Relaxed crystal structures

MgCd4S5 (I-4), relaxed in HSEsol:
{"group": "I-4", "cell": {"a": 9.135, "c": 5.78}, "sites": [["Mg", "2a", 0, 0, 0], ["Cd", "8g", 0.1005, 0.2984, 0.5006], ["S", "2c", 0, 0.5, 0.25], ["S", "8g", 0.0971, 0.8045, 0.7571]]}

MgCd2TeO6 (R3), relaxed in HSEsol:
{"group": "R3", "cell": {"a": 5.389, "c": 13.554}, "sites": [["Te", "3a", 0, 0, 0], ["Mg", "3a", 0, 0, 0.5034], ["Cd", "3a", 0, 0, 0.268], ["Cd", "3a", 0, 0, 0.7681], ["O", "9b", 0.0621, 0.322, 0.0767], ["O", "9b", 0.3081, 0.2547, 0.9151]]}

MgCd2WO6 (R3), relaxed in HSEsol:
{"group": "R3", "cell": {"a": 5.372, "c": 13.604}, "sites": [["W", "3a", 0, 0, 0], ["Mg", "3a", 0, 0, 0.5005], ["Cd", "3a", 0, 0, 0.2548], ["Cd", "3a", 0, 0, 0.7711], ["O", "9b", 0.0626, 0.3202, 0.0743], ["O", "9b", 0.3091, 0.2548, 0.912]]}

MgCd2WO6 (R3), relaxed in HSEsol:
{"group": "R3", "cell": {"a": 5.299, "c": 14.626}, "sites": [["W", "3a", 0, 0, 0.157], ["Mg", "3a", 0, 0, 0.8521], ["Cd", "3a", 0, 0, 0.367], ["Cd", "3a", 0, 0, 0.6379], ["O", "9b", 0.2947, 0.0183, 0.2415], ["O", "9b", 0.3263, 0.2783, 0.0926]]}

MgCdS2 (Pmc21), relaxed in HSEsol:
{"group": "Pmc2_1", "cell": {"a": 4.068, "b": 7.015, "c": 6.569}, "sites": [["Cd", "2a", 0, 0.331, 0], ["Mg", "2b", 0.5, 0.8332, -0.0015], ["S", "2a", 0, 0.3269, 0.3844], ["S", "2b", 0.5, 0.8411, 0.3699]]}

MgCd2WO6 (R3), relaxed in HSEsol:
{"group": "R3", "cell": {"a": 5.452, "c": 13.897}, "sites": [["W", "3a", 0, 0, 0.152], ["Mg", "3a", 0, 0, 0.3604], ["Cd", "3a", 0, 0, 0.6512], ["Cd", "3a", 0, 0, 0.8947], ["O", "9b", 0.2581, -0.0163, 0.2509], ["O", "9b", 0.296, 0.2968, 0.089]]}

MgCd2WO6 (C2/m), relaxed in HSEsol:
{"group": "I2/m", "cell": {"a": 5.304, "b": 5.516, "c": 7.67, "beta": 89.99}, "sites": [["W", "2a", 0, 0, 0], ["Mg", "2c", 0.5, 0.5, 0], ["Cd", "4i", 0.5244, 0, 0.2538], ["O", "4i", 0.1221, 0, 0.2345], ["O", "8j", 0.2389, 0.2429, -0.0629]]}

MgCd2WO6 (I4/m), relaxed in HSEsol:
{"group": "I4/m", "cell": {"a": 5.428, "c": 7.593}, "sites": [["W", "2a", 0, 0, 0], ["Mg", "2b", 0, 0, 0.5], ["Cd", "4d", 0, 0.5, 0.25], ["O", "4e", 0, 0, 0.2445], ["O", "8h", 0.3148, 0.1634, 0]]}
